Relaxed point defects in GaAl4P5 (P21)

Each is one defect in a periodic cell, named by the atoms that it adds and removes. Nearby atoms may have rearranged, and its site needn't be the most stable one. Unless it was free, the lattice is the bulk crystal's, which may come from another functional.

One interstitial P atom (Al32Ga8P41, charge +3), loosely relaxed in r2SCAN:
81
Lattice="3.3436 6.3514 -9.6536 3.3436 -6.3514 -9.6536 -13.3788 0 -0.0003" pbc="T T T"
Al 3.926 -0.012 -18.355
Al -2.802 -0.028 -18.35
Al 0.529 -0.114 -16.465
P -3.895 -0.809 -16.417
P 2.8 -0.796 -16.425
Al -6.114 -0.017 -16.419
P -7.19 -0.822 -14.48
P -0.572 -0.801 -14.483
Al 3.972 -0.12 -14.472
Al -2.812 -0.022 -14.479
P 1.676 1.504 -14.482
P 3.819 2.34 -14.476
P -2.844 2.355 -14.48
P 0.562 -3.964 -12.559
Al -3.909 -3.185 -12.557
Al 2.798 -3.193 -12.553
P 0.595 2.337 -12.623
Al -3.934 3.181 -12.552
P -6.128 -3.985 -12.544
P -3.898 -0.813 -12.541
P 2.807 -0.796 -12.525
Al 0.538 -0.118 -12.504
Al -6.122 -0.019 -12.532
P -6.164 2.358 -12.537
Al 2.855 3.263 -12.425
P -9.464 -3.962 -10.614
P -2.773 -3.996 -10.618
Al -7.241 -3.176 -10.63
Al -0.55 -3.181 -10.63
P -7.244 -0.809 -10.615
P -0.578 -0.815 -10.58
Ga -9.458 -0.006 -10.589
Ga -2.793 -0.011 -10.63
P -9.456 2.363 -10.57
P -2.803 2.356 -10.641
Al -7.24 3.186 -10.596
P -7.26 5.55 -10.622
P -0.56 5.561 -10.63
Al -0.636 3.228 -10.506
Ga -4.021 -3.092 -8.878
P -6.15 -4 -8.669
P 0.587 -3.991 -8.727
Ga 2.801 -3.15 -8.709
P -3.911 -0.774 -8.69
P 2.788 -0.791 -8.685
Al -6.158 0.002 -8.685
Al 0.572 0.003 -8.69
P -6.123 2.37 -8.686
P 0.579 2.381 -8.703
Ga -3.906 3.16 -8.694
Ga 2.807 3.197 -8.665
P -3.921 5.531 -8.734
P 2.8 5.557 -8.69
Al -0.488 -3.094 -6.874
P -9.505 -3.991 -6.777
Al -7.273 -3.163 -6.757
P -7.25 -0.802 -6.755
P -0.552 -0.765 -6.751
Al -9.468 0.004 -6.768
Al -2.785 0.008 -6.76
P -9.467 2.371 -6.758
P -2.782 2.379 -6.772
Al -7.24 3.17 -6.759
Al -0.555 3.159 -6.758
P -2.739 -4.018 -6.671
Al -10.453 -3.117 -4.83
Al -4.043 -3.093 -4.83
P -10.591 -0.784 -4.828
P -3.906 -0.763 -4.83
Al -6.153 0.01 -4.827
Al 0.566 0.014 -4.816
P -6.129 2.379 -4.823
P 0.57 2.384 -4.833
Al -10.569 3.155 -4.827
Al -3.904 3.154 -4.839
P -7.255 -0.806 -2.904
P -0.559 -0.759 -2.888
Al -9.478 -0.001 -2.878
Al -2.789 0.016 -2.897
Ga -6.147 -0.017 -0.984
Ga -12.813 0.02 -0.948

One interstitial P atom (Al32Ga8P41, charge -1), loosely relaxed in r2SCAN:
81
Lattice="3.3436 6.3514 -9.6536 3.3436 -6.3514 -9.6536 -13.3788 0 -0.0003" pbc="T T T"
Al -2.795 -0.026 -18.383
Al 3.878 0.04 -18.333
P -3.918 -0.805 -16.451
P 2.811 -0.852 -16.417
Al -6.143 -0.007 -16.448
Al 0.595 -0.006 -16.424
P 0.963 2.101 -15.304
P -0.587 -0.853 -14.512
P -7.253 -0.809 -14.513
Al -2.789 -0.022 -14.514
Al 3.894 0.024 -14.503
P -2.826 2.361 -14.486
P 4.043 2.392 -14.473
Al -0.667 3.237 -14.237
Al -3.919 -3.168 -12.706
P -6.134 -3.98 -12.609
P 0.538 -3.982 -12.558
Al 2.76 -3.17 -12.575
P -3.916 -0.8 -12.589
P 2.753 -0.786 -12.587
Al -6.142 -0.009 -12.584
Al 0.512 0.013 -12.589
Al 2.768 3.148 -12.608
P -6.104 2.363 -12.549
Al -3.901 3.161 -12.539
P 0.524 2.388 -12.367
P -2.805 -3.968 -10.837
P -9.461 -3.978 -10.684
Al -7.256 -3.188 -10.686
P -7.273 -0.812 -10.665
Ga -9.502 0.01 -10.66
P -9.494 2.382 -10.652
Al -7.269 3.169 -10.664
P -7.266 5.545 -10.659
Al -0.565 -3.2 -10.598
P -0.575 -0.822 -10.637
Ga -2.791 -0.003 -10.649
P -2.787 2.371 -10.611
P -0.589 5.573 -10.595
Al -0.576 3.197 -10.487
Ga -4.01 -3.124 -8.964
P -6.171 -3.994 -8.75
P 0.676 -3.943 -8.701
Ga 2.869 -3.178 -8.741
P -3.943 -0.785 -8.738
P 2.793 -0.8 -8.723
Al -6.17 -0.005 -8.736
Al 0.54 -0.045 -8.702
P -6.168 2.361 -8.743
Ga -3.944 3.157 -8.712
Ga 2.773 3.182 -8.725
P -3.925 5.515 -8.697
P 2.768 5.56 -8.725
P 0.562 2.336 -8.629
P -2.38 -4.263 -7.879
P -9.43 -3.982 -6.793
Al -7.224 -3.185 -6.793
P -7.256 -0.815 -6.793
P -0.59 -0.85 -6.773
Al -2.813 -0.052 -6.778
Al -9.482 -0.001 -6.796
P -2.808 2.335 -6.781
P -9.493 2.376 -6.799
Al -7.27 3.173 -6.831
Al -0.51 -3.22 -6.749
Al -0.567 3.139 -6.739
P -10.589 -0.801 -4.864
P -6.152 2.354 -4.938
Al -10.615 3.167 -4.869
Al -10.494 -3.179 -4.84
P -3.943 -0.776 -4.817
Al -6.173 -0.01 -4.846
Al 0.536 -0.037 -4.848
P 0.544 2.344 -4.822
Al -3.929 3.138 -4.847
P -7.266 -0.82 -2.914
P -0.587 -0.82 -2.922
Al -9.485 -0.007 -2.93
Al -2.81 -0.002 -2.883
Ga -12.839 -0.003 -1.003
Ga -6.17 0.016 -0.966

One interstitial P atom (Al32Ga8P41, charge -3), relaxed in r2SCAN:
81
Lattice="3.3436 6.3514 -9.6536 3.3436 -6.3514 -9.6536 -13.3788 0 -0.0003" pbc="T T T"
Al 3.893 0.007 -18.399
Al -2.718 -0.003 -18.306
Al 0.598 -0.019 -16.458
P -3.9 -0.781 -16.397
P 2.815 -0.847 -16.45
Al -6.141 0.009 -16.345
P -0.547 -0.847 -14.563
Al -2.758 0.018 -14.475
Al 3.921 -0.027 -14.51
P 3.912 2.328 -14.503
P -2.735 2.392 -14.484
Al -7.279 3.168 -14.485
P -7.235 -0.843 -14.435
Al 2.726 3.347 -12.666
P 0.566 -4.073 -12.598
Al 2.782 -3.239 -12.564
P 2.809 -0.839 -12.581
Al 0.565 -0.026 -12.645
P 0.544 2.332 -12.565
Al -3.909 3.157 -12.578
P -6.178 -3.994 -12.544
Al -3.947 -3.166 -12.55
P -3.894 -0.79 -12.549
Al -6.114 -0.001 -12.537
P -6.144 2.374 -12.549
P -0.571 -0.861 -10.788
P -2.799 -3.986 -10.65
Al -0.532 -3.246 -10.66
Ga -9.408 0.028 -10.674
P -9.495 2.404 -10.696
Al -0.558 3.193 -10.678
P -0.53 5.562 -10.724
P -9.459 -3.922 -10.571
Al -7.242 -3.158 -10.595
P -7.181 -0.789 -10.606
Ga -2.78 -0.018 -10.593
P -2.792 2.37 -10.628
Al -7.267 3.165 -10.606
P -7.205 5.542 -10.519
Al 0.657 0.079 -9.024
P 2.814 -0.768 -8.807
P 0.576 2.426 -8.77
P -6.124 -3.973 -8.673
P 0.515 -3.966 -8.665
Ga -3.883 -3.185 -8.695
Ga 2.737 -3.144 -8.695
P -6.138 2.366 -8.673
Ga -3.882 3.133 -8.67
Ga 2.804 3.203 -8.746
P -3.851 5.521 -8.712
P -3.86 -0.808 -8.628
Al -6.105 -0.017 -8.637
P 2.78 5.574 -8.578
P -0.35 -0.67 -7.157
P -9.491 -3.966 -6.759
P -2.785 -4.015 -6.795
P -7.399 -0.806 -6.811
Al -9.613 -0.012 -6.796
P -2.775 2.272 -6.753
P -9.517 2.371 -6.781
Al -0.559 3.109 -6.786
Al -7.288 3.191 -6.766
Al -7.254 -3.183 -6.73
Al -0.61 -2.989 -6.688
Al -2.673 -0.177 -6.593
Al -3.791 -2.993 -4.853
P -4.336 -0.674 -4.861
Al 0.328 -0.17 -4.853
Al -3.905 3.108 -4.851
P -1.668 -1.553 -4.84
P -10.708 -0.808 -4.836
Al -6.462 0.06 -4.838
P 0.515 2.28 -4.845
P -6.207 2.42 -4.833
Al -10.649 3.122 -4.836
Al -2.703 -0.168 -3.113
P -7.394 -0.817 -2.87
Al -9.605 -0.031 -2.874
P -0.38 -0.681 -2.559
Ga -6.121 -0.022 -1.026
Ga -12.713 0.076 -0.717

One interstitial P atom (Al32Ga8P41, charge +2, atomic moments summing to 0.5 μB), loosely relaxed in r2SCAN:
81
Lattice="3.3436 6.3514 -9.6536 3.3436 -6.3514 -9.6536 -13.3788 0 -0.0003" pbc="T T T"
Al -2.794 -0.026 -18.347
Al 3.917 -0.017 -18.349
P -3.899 -0.811 -16.417
P 2.8 -0.811 -16.426
Al 0.551 -0.079 -16.43
Al -6.122 -0.021 -16.414
P -7.219 -0.817 -14.481
P -0.575 -0.814 -14.485
Al 3.929 -0.083 -14.474
Al -2.805 -0.03 -14.48
P 1.666 1.757 -14.481
P -2.837 2.352 -14.48
P 3.911 2.365 -14.477
P 0.556 -3.975 -12.561
Al -3.907 -3.186 -12.559
P -6.129 -3.985 -12.546
Al 2.792 -3.196 -12.547
P -3.903 -0.813 -12.543
P 2.801 -0.813 -12.53
Al 0.552 -0.083 -12.538
Al -6.13 -0.023 -12.54
P -6.145 2.356 -12.535
P 0.546 2.361 -12.544
Al -3.921 3.175 -12.543
Al 2.845 3.25 -12.442
P -9.469 -3.976 -10.615
P -2.777 -3.995 -10.628
Al -7.246 -3.182 -10.629
Al -0.554 -3.182 -10.634
P -7.246 -0.812 -10.615
P -0.567 -0.814 -10.603
Ga -9.465 -0.016 -10.603
Ga -2.788 -0.013 -10.629
P -9.459 2.359 -10.577
P -2.803 2.356 -10.626
Al -7.238 3.177 -10.602
P -7.253 5.544 -10.622
P -0.561 5.558 -10.622
Al -0.626 3.214 -10.509
Ga -3.99 -3.121 -8.834
P -6.149 -3.997 -8.684
P 0.581 -3.991 -8.726
Ga 2.801 -3.161 -8.705
P -3.909 -0.784 -8.697
P 2.791 -0.799 -8.686
Al -6.149 -0.001 -8.689
Al 0.569 -0.007 -8.699
P -6.128 2.369 -8.685
P 0.574 2.368 -8.689
Ga -3.909 3.165 -8.69
Ga 2.799 3.184 -8.667
P -3.91 5.535 -8.708
P 2.795 5.548 -8.688
Al -0.497 -3.105 -6.861
P -9.487 -3.993 -6.78
P -2.791 -3.99 -6.764
Al -7.261 -3.172 -6.766
P -7.246 -0.807 -6.758
P -0.551 -0.772 -6.754
Al -9.467 -0.001 -6.766
Al -2.787 0.002 -6.768
P -9.47 2.369 -6.756
P -2.783 2.372 -6.77
Al -7.243 3.167 -6.758
Al -0.553 3.158 -6.757
Al -10.463 -3.136 -4.831
Al -4.027 -3.104 -4.835
P -10.582 -0.791 -4.827
P -3.903 -0.77 -4.831
Al -6.151 0.001 -4.826
Al 0.572 0.007 -4.819
P -6.134 2.369 -4.827
P 0.566 2.377 -4.827
Al -10.578 3.159 -4.826
Al -3.909 3.154 -4.84
P -7.249 -0.809 -2.897
P -0.554 -0.767 -2.888
Al -9.473 -0.003 -2.882
Al -2.789 0.006 -2.892
Ga -6.145 -0.017 -0.969
Ga -12.81 0.008 -0.944

One interstitial P atom (Al32Ga8P41, charge -2, atomic moments summing to 0.5 μB), loosely relaxed in r2SCAN:
81
Lattice="3.3436 6.3514 -9.6536 3.3436 -6.3514 -9.6536 -13.3788 0 -0.0003" pbc="T T T"
Al 3.885 -0.015 -18.392
Al -2.741 -0.004 -18.312
Al 0.58 -0.022 -16.45
P -3.904 -0.789 -16.398
P 2.8 -0.843 -16.443
Al -6.141 -0.001 -16.341
P -0.557 -0.836 -14.547
Al -2.772 0.013 -14.474
Al 3.917 -0.027 -14.506
P 3.915 2.336 -14.519
P -2.748 2.387 -14.485
Al -7.267 3.167 -14.489
P -7.24 -0.837 -14.43
Al 2.766 3.312 -12.659
P 0.564 -4.03 -12.601
Al -3.943 -3.167 -12.553
Al 2.787 -3.223 -12.566
P 2.805 -0.828 -12.576
Al 0.572 -0.002 -12.645
P 0.563 2.374 -12.6
Al -3.914 3.157 -12.572
P -6.173 -3.992 -12.544
P -3.899 -0.792 -12.544
Al -6.121 -0.003 -12.527
P -6.147 2.372 -12.549
P -0.564 -0.834 -10.767
P -2.796 -3.979 -10.65
Al -0.54 -3.223 -10.666
Ga -9.417 0.021 -10.666
P -9.493 2.396 -10.684
Al -0.554 3.195 -10.688
P -0.541 5.564 -10.711
P -9.465 -3.941 -10.585
Al -7.247 -3.167 -10.598
P -7.195 -0.796 -10.598
Ga -2.783 -0.01 -10.596
P -2.785 2.371 -10.635
Al -7.265 3.166 -10.607
P -7.242 5.543 -10.526
Al 0.65 0.06 -8.975
P 2.815 -0.78 -8.783
P 0.566 2.408 -8.766
P -6.126 -3.976 -8.677
P 0.544 -3.994 -8.711
Ga -3.889 -3.184 -8.705
Ga 2.758 -3.154 -8.699
P -6.14 2.368 -8.676
Ga -3.887 3.14 -8.686
Ga 2.799 3.188 -8.735
P -3.869 5.524 -8.706
P -3.871 -0.81 -8.642
Al -6.113 -0.012 -8.639
P 2.765 5.555 -8.566
P -0.363 -0.75 -7.096
P -9.488 -3.976 -6.762
P -2.779 -4.012 -6.807
Al -0.564 -3.096 -6.772
P -7.361 -0.807 -6.784
Al -9.581 -0.018 -6.783
P -2.78 2.293 -6.763
P -9.511 2.361 -6.78
Al -0.562 3.117 -6.79
Al -7.284 3.184 -6.764
Al -7.253 -3.186 -6.737
Al -2.74 -0.126 -6.626
P -1.608 -1.431 -4.978
Al -3.822 -3.032 -4.886
P 0.524 2.299 -4.852
Al -3.911 3.124 -4.858
P -10.679 -0.81 -4.826
P -4.294 -0.703 -4.824
Al 0.398 -0.118 -4.817
Al -6.437 0.041 -4.791
P -6.197 2.406 -4.831
Al -10.634 3.129 -4.838
Al -2.725 -0.087 -3.075
Al -9.599 -0.024 -2.857
P -7.395 -0.821 -2.84
P -0.421 -0.703 -2.596
Ga -6.128 -0.012 -1.002
Ga -12.765 0.049 -0.721

One interstitial Ga atom (Al32Ga9P40, charge +3), loosely relaxed in r2SCAN:
81
Lattice="3.3436 6.3514 -9.6536 3.3436 -6.3514 -9.6536 -13.3788 0 -0.0003" pbc="T T T"
Al 3.993 -0.105 -18.345
Al -2.81 0.004 -18.342
P -3.894 -0.811 -16.408
P 2.765 -0.788 -16.415
Al -6.118 -0.016 -16.4
Al 0.49 -0.105 -16.292
P -7.254 -0.806 -14.491
Al -2.832 -0.019 -14.461
Al 3.909 0.008 -14.468
P -2.818 2.355 -14.491
P 3.897 2.376 -14.456
P -0.61 -0.824 -14.4
Al -0.632 3.183 -14.403
P 0.557 -3.986 -12.569
Al -3.976 -3.174 -12.625
Al 2.777 -3.163 -12.566
P 2.775 -0.797 -12.558
P -6.158 2.362 -12.554
P 0.556 2.384 -12.553
P -6.168 -3.987 -12.549
P -3.933 -0.813 -12.523
Al -6.17 -0.01 -12.545
Al 0.565 0.012 -12.523
Al -3.935 3.136 -12.549
Al 2.787 3.185 -12.532
Al -0.529 -3.095 -10.702
P -9.499 -3.986 -10.637
P -2.791 -3.951 -10.593
Al -7.27 -3.159 -10.629
P -7.273 -0.798 -10.617
P -0.575 -0.758 -10.608
Ga -9.489 0.006 -10.634
Ga -2.806 0.016 -10.621
P -9.484 2.37 -10.617
P -2.799 2.386 -10.624
Al -0.568 3.147 -10.612
Al -7.255 3.169 -10.622
P -7.241 5.542 -10.617
P -0.556 5.547 -10.627
Ga -1.741 -5.033 -8.697
P -6.182 -3.977 -8.692
P 0.455 -4.005 -8.69
Ga -4.041 -3.057 -8.693
Ga 2.931 -3.129 -8.696
P 2.765 -0.793 -8.699
P -3.924 -0.734 -8.686
Al -6.168 0.023 -8.699
Al 0.541 0.011 -8.678
P -6.138 2.396 -8.689
P 0.562 2.383 -8.691
Ga -3.899 3.15 -8.689
Ga 2.799 3.15 -8.689
P 2.849 5.526 -8.691
P -3.892 5.568 -8.682
P -2.795 -3.979 -6.789
Al -7.271 -3.166 -6.758
P -7.263 -0.802 -6.772
Al -9.488 -0.003 -6.754
Al -2.796 0.013 -6.751
P -9.48 2.365 -6.758
P -2.799 2.386 -6.754
Al -7.259 3.168 -6.764
Al -0.567 3.154 -6.769
P -9.503 -3.991 -6.749
Al -0.532 -3.102 -6.674
P -0.57 -0.765 -6.749
Al -6.141 -0.012 -4.86
Al -10.605 -3.165 -4.819
P -10.61 -0.8 -4.838
P -3.909 -0.812 -4.834
Al 0.552 0.017 -4.815
P -6.146 2.356 -4.824
P 0.547 2.392 -4.832
Al -10.604 3.175 -4.846
Al -3.924 3.152 -4.828
P -7.299 -0.83 -2.958
P -0.553 -0.799 -2.89
Al -9.525 -0.005 -2.904
Al -2.77 -0.004 -2.908
Ga -6.18 -0.114 -1.075
Ga -12.806 -0.007 -0.975

One interstitial Ga atom (Al32Ga9P40, charge +1), loosely relaxed in r2SCAN:
81
Lattice="3.3436 6.3514 -9.6536 3.3436 -6.3514 -9.6536 -13.3788 0 -0.0003" pbc="T T T"
Al 3.831 -0.066 -18.441
Al -2.779 0.002 -18.357
P -3.833 -0.83 -16.411
P 2.761 -0.806 -16.412
Al -6.026 -0.061 -16.411
Al 0.532 -0.001 -16.418
Ga 5.004 1.151 -16.412
P -7.25 -0.797 -14.471
P -0.553 -0.803 -14.477
Al -2.776 -0.001 -14.461
P -2.803 2.374 -14.471
Al 3.832 -0.069 -14.382
P 3.867 2.381 -14.449
P 0.537 -3.983 -12.558
Al -3.919 -3.176 -12.553
P -3.916 -0.801 -12.553
P 0.536 2.368 -12.558
P -6.145 -3.972 -12.547
Al 2.765 -3.2 -12.543
P 2.742 -0.829 -12.477
Al -6.139 -0.001 -12.531
Al 0.53 -0.002 -12.541
P -6.143 2.373 -12.526
Al -3.917 3.179 -12.545
Al 2.74 3.2 -12.497
Al -0.603 -3.147 -10.671
P -0.608 5.521 -10.686
P -9.475 -3.978 -10.63
P -2.809 -3.973 -10.623
Al -7.251 -3.171 -10.62
P -7.263 -0.798 -10.612
P -0.591 -0.784 -10.62
Ga -9.481 0.011 -10.592
Ga -2.819 0.012 -10.623
P -9.49 2.385 -10.611
P -2.81 2.379 -10.618
Al -0.583 3.149 -10.631
Al -7.259 3.18 -10.603
P -7.258 5.553 -10.616
P -6.144 -3.976 -8.694
P 0.524 -3.969 -8.72
Ga -3.92 -3.163 -8.705
Ga 2.806 -3.125 -8.74
P -3.917 -0.795 -8.701
P 2.772 -0.77 -8.674
Al -6.138 0.003 -8.693
Al 0.535 0.006 -8.693
P -6.136 2.373 -8.69
P 0.545 2.383 -8.696
Ga -3.914 3.188 -8.696
Ga 2.779 3.17 -8.681
P -3.901 5.561 -8.706
P 2.781 5.556 -8.695
P -9.453 -3.965 -6.755
P -2.829 -3.978 -6.77
Al -7.2 -3.145 -6.759
Al -0.631 -3.143 -6.761
P -7.251 -0.784 -6.758
P -0.575 -0.783 -6.758
Al -2.809 0.004 -6.774
P -9.48 2.384 -6.754
P -2.808 2.379 -6.769
Al -7.237 3.148 -6.756
Al -0.579 3.158 -6.764
Al -9.479 0.007 -6.746
Al -3.922 -3.175 -4.832
Al -10.578 -3.138 -4.777
P -10.608 -0.778 -4.822
P -3.91 -0.803 -4.847
Al -6.135 0 -4.822
Al 0.54 0.006 -4.822
P -6.14 2.371 -4.817
P 0.541 2.384 -4.826
Al -10.602 3.167 -4.824
Al -3.915 3.172 -4.839
P -7.27 -0.801 -2.909
P -0.573 -0.789 -2.889
Al -9.49 0.005 -2.888
Al -2.805 -0.002 -2.922
Ga -12.822 0.002 -0.966
Ga -6.165 0.008 -0.986

One interstitial Ga atom (Al32Ga9P40, charge +2, atomic moments summing to 0.6 μB), loosely relaxed in r2SCAN:
81
Lattice="3.3436 6.3514 -9.6536 3.3436 -6.3514 -9.6536 -13.3788 0 -0.0003" pbc="T T T"
Al 3.825 -0.087 -18.461
Al -2.769 0.001 -18.361
P -3.82 -0.831 -16.411
P 2.781 -0.787 -16.414
Al -6.007 -0.086 -16.414
Al 0.53 0.004 -16.416
Ga 5.008 1.178 -16.417
P -7.257 -0.784 -14.485
P -0.549 -0.808 -14.476
Al -2.77 -0.003 -14.456
P -2.809 2.37 -14.47
P 3.889 2.371 -14.492
Al 3.826 -0.087 -14.366
P -6.145 -3.961 -12.553
Al -3.915 -3.178 -12.556
P -3.915 -0.805 -12.555
P 0.536 2.362 -12.565
P 0.54 -3.99 -12.549
Al 2.763 -3.199 -12.544
P 2.739 -0.826 -12.466
Al -6.134 0.008 -12.533
Al 0.522 -0.009 -12.535
P -6.142 2.378 -12.528
Al -3.915 3.181 -12.539
Al 2.735 3.188 -12.493
Al -0.613 -3.167 -10.673
P -0.617 5.518 -10.697
P -9.474 -3.974 -10.632
P -2.817 -3.976 -10.613
Al -7.249 -3.165 -10.625
P -7.262 -0.796 -10.621
P -0.589 -0.804 -10.607
Ga -9.472 0.019 -10.589
Ga -2.823 -0.002 -10.617
P -9.483 2.392 -10.614
P -2.808 2.366 -10.62
Al -0.584 3.143 -10.633
Al -7.251 3.184 -10.6
P -7.258 5.556 -10.612
Ga 2.817 -3.098 -8.759
P -6.148 -3.979 -8.697
P 0.55 -3.978 -8.678
Ga -3.925 -3.154 -8.697
P -3.923 -0.792 -8.694
P 2.771 -0.757 -8.676
Al -6.145 -0.001 -8.694
Al 0.533 0.01 -8.692
P -6.133 2.37 -8.689
P 0.544 2.386 -8.698
Ga -3.908 3.177 -8.695
Ga 2.772 3.165 -8.68
P -3.894 5.55 -8.702
P 2.775 5.567 -8.687
P -9.504 -3.977 -6.756
P -2.832 -3.977 -6.768
Al -7.192 -3.161 -6.759
Al -0.652 -3.116 -6.761
P -7.264 -0.8 -6.76
P -0.574 -0.769 -6.754
Al -2.812 0.01 -6.772
P -9.479 2.388 -6.76
P -2.799 2.386 -6.764
Al -7.233 3.143 -6.757
Al -0.567 3.16 -6.764
Al -9.481 0.012 -6.747
Al -3.927 -3.172 -4.834
Al -10.57 -3.111 -4.761
P -10.609 -0.764 -4.823
P -3.917 -0.803 -4.85
Al -6.144 -0.006 -4.821
Al 0.54 0.013 -4.819
P -6.138 2.365 -4.819
P 0.54 2.389 -4.825
Al -10.605 3.163 -4.835
Al -3.916 3.168 -4.834
P -7.276 -0.801 -2.904
P -0.571 -0.801 -2.891
Al -9.492 0.014 -2.886
Al -2.805 -0.01 -2.93
Ga -12.817 0.01 -0.969
Ga -6.176 0.007 -0.984

One interstitial Al atom (Al33Ga8P40, charge +3), loosely relaxed in r2SCAN:
81
Lattice="3.3436 6.3514 -9.6536 3.3436 -6.3514 -9.6536 -13.3788 0 -0.0003" pbc="T T T"
Al -2.835 -0.007 -18.366
Al 3.904 0.012 -18.349
Al 0.471 -0.094 -16.566
P -3.88 -0.806 -16.412
P 2.76 -0.761 -16.382
Al -6.099 0.004 -16.437
P -7.147 -0.834 -14.485
P -0.515 -0.748 -14.483
Al 4.058 -0.106 -14.481
Al -2.804 0.019 -14.477
Al 1.647 1.175 -14.47
P 3.811 2.34 -14.472
P -2.83 2.381 -14.483
Al -3.919 -3.186 -12.553
Al 2.768 -3.179 -12.565
P 2.757 -0.746 -12.579
P 0.569 2.343 -12.604
Al -3.934 3.185 -12.554
P -6.139 -3.991 -12.548
P 0.54 -3.954 -12.548
P -3.888 -0.812 -12.546
Al -6.109 0 -12.524
P -6.163 2.371 -12.547
Al 2.811 3.251 -12.468
Al 0.464 -0.106 -12.395
P -2.794 -3.991 -10.614
P -9.492 -3.944 -10.628
Al -7.258 -3.176 -10.636
Al -0.572 -3.201 -10.607
P -7.266 -0.804 -10.635
Ga -9.472 0.041 -10.609
Ga -2.837 -0.004 -10.605
P -9.483 2.4 -10.591
P -2.811 2.361 -10.636
Al -7.255 3.189 -10.61
Al -0.612 3.178 -10.56
P -0.572 5.541 -10.62
P -7.285 5.556 -10.633
P -0.622 -0.829 -10.514
Ga -3.986 -3.152 -8.787
P -3.962 5.515 -8.787
P -6.167 -3.986 -8.682
P 0.568 -3.976 -8.698
Ga 2.787 -3.146 -8.707
P -3.934 -0.8 -8.67
P 2.775 -0.782 -8.711
Al -6.179 -0.01 -8.689
P -6.151 2.361 -8.695
P 0.558 2.399 -8.685
Ga -3.933 3.141 -8.706
Ga 2.788 3.205 -8.668
P 2.78 5.569 -8.682
Al 0.562 0.023 -8.648
P -9.504 -3.977 -6.778
Al -7.276 -3.158 -6.761
Al -0.532 -3.113 -6.828
P -7.268 -0.796 -6.755
Al -9.489 -0.002 -6.772
Al -2.803 0.011 -6.755
P -9.478 2.369 -6.766
P -2.802 2.389 -6.775
Al -7.248 3.169 -6.763
P -2.768 -4.012 -6.697
P -0.574 -0.771 -6.737
Al -0.577 3.165 -6.746
Al -10.538 -3.168 -4.836
Al -4.005 -3.106 -4.832
P -10.621 -0.809 -4.84
P -3.916 -0.764 -4.823
Al -6.154 0.019 -4.836
Al 0.547 0.016 -4.811
P -6.13 2.4 -4.825
P 0.554 2.394 -4.828
Al -10.576 3.137 -4.831
Al -3.896 3.168 -4.837
P -7.266 -0.799 -2.918
P -0.58 -0.762 -2.889
Al -9.496 -0.01 -2.897
Al -2.805 0.017 -2.888
Ga -12.842 0.03 -0.96
Ga -6.145 -0.006 -1.013

One interstitial Al atom (Al33Ga8P40, charge +1), loosely relaxed in r2SCAN:
81
Lattice="3.3436 6.3514 -9.6536 3.3436 -6.3514 -9.6536 -13.3788 0 -0.0003" pbc="T T T"
Al 3.849 -0.075 -18.446
Al -2.757 0.002 -18.37
P -3.808 -0.831 -16.422
P 2.786 -0.79 -16.425
Al -6.007 -0.073 -16.416
Al 0.552 -0.005 -16.43
Al 5.034 1.215 -16.436
P -7.233 -0.783 -14.487
P -0.53 -0.801 -14.486
Al -2.755 -0.002 -14.472
P -2.792 2.373 -14.486
P 3.898 2.363 -14.485
Al 3.859 -0.076 -14.406
P -6.122 -3.969 -12.556
P 0.557 -3.981 -12.568
Al -3.894 -3.177 -12.561
Al 2.785 -3.197 -12.557
P -3.894 -0.802 -12.565
Al 0.553 -0.002 -12.551
P 0.557 2.367 -12.575
Al -3.895 3.177 -12.553
P 2.766 -0.826 -12.49
Al -6.117 -0.002 -12.544
P -6.123 2.374 -12.532
Al 2.762 3.201 -12.52
Al -0.578 -3.149 -10.674
P -0.586 5.52 -10.702
P -9.455 -3.977 -10.642
P -2.785 -3.976 -10.631
Al -7.232 -3.167 -10.633
P -7.243 -0.795 -10.626
P -0.571 -0.787 -10.632
Ga -9.46 0.019 -10.608
Ga -2.799 0.009 -10.634
P -9.472 2.393 -10.628
P -2.788 2.376 -10.627
Al -0.561 3.148 -10.647
Al -7.24 3.184 -10.611
P -7.24 5.557 -10.626
Ga 2.827 -3.114 -8.761
P -6.129 -3.977 -8.707
P 0.55 -3.987 -8.704
Ga -3.903 -3.166 -8.717
P -3.898 -0.797 -8.711
P 2.792 -0.764 -8.688
Al -6.119 0.003 -8.706
Al 0.553 0.012 -8.708
P -6.115 2.372 -8.701
P 0.567 2.391 -8.708
Ga -3.894 3.188 -8.707
Ga 2.8 3.184 -8.695
P -3.879 5.561 -8.72
P 2.794 5.576 -8.693
P -9.461 -3.982 -6.764
P -2.818 -3.981 -6.778
Al -7.191 -3.146 -6.774
Al -0.627 -3.138 -6.769
P -7.234 -0.784 -6.77
P -0.554 -0.78 -6.771
Al -9.459 0.013 -6.758
Al -2.79 0.005 -6.787
P -9.461 2.392 -6.765
P -2.785 2.38 -6.779
Al -7.214 3.148 -6.768
Al -0.559 3.171 -6.778
P -3.894 -0.8 -4.86
Al -3.911 -3.173 -4.842
Al -10.557 -3.133 -4.778
P -10.588 -0.775 -4.834
Al -6.12 -0.001 -4.833
Al 0.559 0.01 -4.831
P -6.12 2.37 -4.828
P 0.561 2.388 -4.841
Al -10.581 3.176 -4.833
Al -3.896 3.174 -4.85
P -7.255 -0.803 -2.919
P -0.555 -0.788 -2.902
Al -9.472 0.008 -2.896
Al -2.786 -0.001 -2.936
Ga -12.807 0.001 -0.976
Ga -6.142 0.005 -1.001
